Relaxed surfaces of Ni2SiGe (Pmn21)

Miller indices refer to the conventional cell with roughly a = 3.3 Å, b = 5.2 Å, c = 5.6 Å. A slab's termination, or an adsorbate's site, needn't be the most stable one. Unless it was free, the lattice is the bulk crystal's, which may come from another functional.

A (101) slab (8 Ge, 16 Ni and 8 Si atoms), relaxed in LDA with the first 12 atoms held:
32
Lattice="5.2058 0 0 0 6.5027 0 0 0 24.5031" pbc="T T F"
Ni 1.2 0.718 10.638
Ni 4.005 3.969 10.638
Ni 3.923 1.313 10.994
Ni 1.283 4.564 10.994
Si 0.339 2.629 11.782
Si 4.866 5.881 11.782
Ge 2.271 0.947 12.721
Ge 2.935 4.198 12.721
Ni 4.005 2.254 13.504
Ni 1.2 5.506 13.504
Ni 1.283 2.849 13.86
Ni 3.923 6.101 13.86
Ge 2.978 0.89 7.05
Ge 2.228 4.142 7.05
Ni 1.268 2.191 7.94
Ni 3.938 5.442 7.94
Ni 3.884 2.842 8.167
Ni 1.322 6.093 8.167
Si 4.861 0.909 8.844
Si 0.345 4.16 8.844
Ge 2.301 2.648 9.905
Ge 2.904 5.899 9.905
Si 0.317 0.924 14.61
Si 4.889 4.175 14.61
Ge 2.919 2.636 15.646
Ge 2.287 5.888 15.646
Ni 4.02 0.704 16.37
Ni 1.185 3.955 16.37
Ni 1.249 1.345 16.592
Ni 3.956 4.597 16.592
Si 4.82 2.65 17.342
Si 0.386 5.901 17.342

A (001) slab (12 Ge, 24 Ni and 12 Si atoms), relaxed in LDA with the first 20 atoms held:
48
Lattice="5.2058 0 0 0 6.6789 0 0 0 29.7574" pbc="T T F"
Ge 2.935 1.67 11.608
Ge 2.935 5.009 11.608
Si 4.866 0 12.57
Si 4.866 3.339 12.57
Ni 1.2 1.67 13.132
Ni 1.2 5.009 13.132
Ni 3.923 1.67 13.825
Ni 3.923 5.009 13.825
Ge 2.271 0 14.398
Ge 2.271 3.339 14.398
Si 0.339 1.67 15.36
Si 0.339 5.009 15.36
Ni 4.005 0 15.922
Ni 4.005 3.339 15.922
Ni 1.283 0 16.615
Ni 1.283 3.339 16.615
Ge 2.935 1.67 17.188
Ge 2.935 5.009 17.188
Si 4.866 0 18.15
Si 4.866 3.339 18.15
Si 0.101 3.337 7.043
Si 4.648 6.678 7.365
Ni 1.113 1.454 7.68
Ni 1.112 5.222 7.677
Ni 3.92 1.947 8.17
Ni 3.92 4.728 8.165
Ge 2.156 3.339 8.746
Ge 2.489 6.676 8.708
Si 0.286 1.693 9.803
Si 0.283 4.986 9.801
Ni 4.033 0.002 10.362
Ni 3.972 3.338 10.359
Ni 1.284 3.341 11.029
Ni 1.289 6.677 10.996
Ni 1.2 1.669 18.711
Ni 1.197 5.009 18.724
Ni 3.955 1.67 19.394
Ni 3.899 5.008 19.383
Ge 2.311 0.015 19.951
Ge 2.31 3.325 19.95
Si 0.449 1.67 21.024
Si 0.044 5.01 21.106
Ni 3.968 0.268 21.57
Ni 3.968 3.075 21.567
Ni 1.39 3.566 22.057
Ni 1.39 6.455 22.057
Ge 3.144 5.01 22.661
Ge 2.533 1.671 22.814

A (011) slab (6 Ge, 12 Ni and 6 Si atoms), relaxed in LDA with the first 10 atoms held:
24
Lattice="3.3394 0 0 0 7.6311 0 0 0 24.6429" pbc="T T F"
Si 1.67 6.981 10.04
Ge 0 1.371 10.796
Si 0 4.478 11.447
Ni 1.67 2.917 11.614
Ni 0 6.707 11.586
Ni 1.67 5.118 12.956
Ni 0 1.44 13.104
Ge 1.67 7.415 13.185
Si 1.67 2.901 13.847
Ge 0 4.923 14.603
Ge 0 5.317 7.012
Si 0 0.824 7.677
Ni 1.67 6.931 7.838
Ni 0 3.087 7.905
Ni 1.67 1.538 9.131
Ge 1.67 3.856 9.31
Ni 0 5.512 9.36
Si 0 0.419 15.301
Ni 1.67 6.464 15.327
Ni 0 2.659 15.411
Ni 1.67 1.038 16.666
Ni 0 5.041 16.875
Ge 1.67 3.346 17.09
Si 1.67 6.543 17.55

A (111) slab (10 Ge, 20 Ni and 10 Si atoms), relaxed in LDA with the first 15 atoms held:
40
Lattice="6.1848 0 0 1.8031 6.2478 0 0 0 25.766" pbc="T T F"
Ni 4.491 1.236 10.658
Ge 7.753 5.701 10.809
Si 2.293 0.476 10.918
Ni 5.461 4.959 11.01
Si 3.766 3.435 11.245
Ni 1.568 3.679 12.011
Ni 0.597 1.194 12.283
Ge 4.49 1.474 12.999
Ni 4.491 6.219 13.168
Ge 5.95 4.437 13.319
Si 2.293 5.459 13.428
Ni 3.658 3.695 13.52
Si 1.963 2.17 13.755
Ni 5.95 2.414 14.521
Ni 6.782 6.177 14.793
Ni 5.102 5.991 7.281
Ni 4.008 3.606 7.64
Ge 1.761 3.961 7.825
Ge 1.462 0.66 8.123
Si 4.054 1.538 8.317
Ni 6.185 2.394 8.312
Ni 7.298 6.109 8.576
Si 5.605 4.559 8.798
Ni 3.323 4.945 9.535
Ni 2.421 2.431 9.705
Ge 6.33 2.705 10.535
Ge 2.689 0.237 15.544
Ni 2.686 4.972 15.688
Ge 4.166 3.217 15.846
Si 6.697 4.202 15.929
Ni 1.884 2.447 16.033
Si 6.381 0.897 16.23
Ni 4.158 1.207 17.043
Ni 5.055 4.988 17.325
Ni 7.138 3.812 18.112
Ge 2.906 5.273 18.184
Ni 6.444 1.335 18.377
Si 4.972 2.988 18.387
Ge 2.451 2.121 18.454
Si 6.709 5.956 18.573
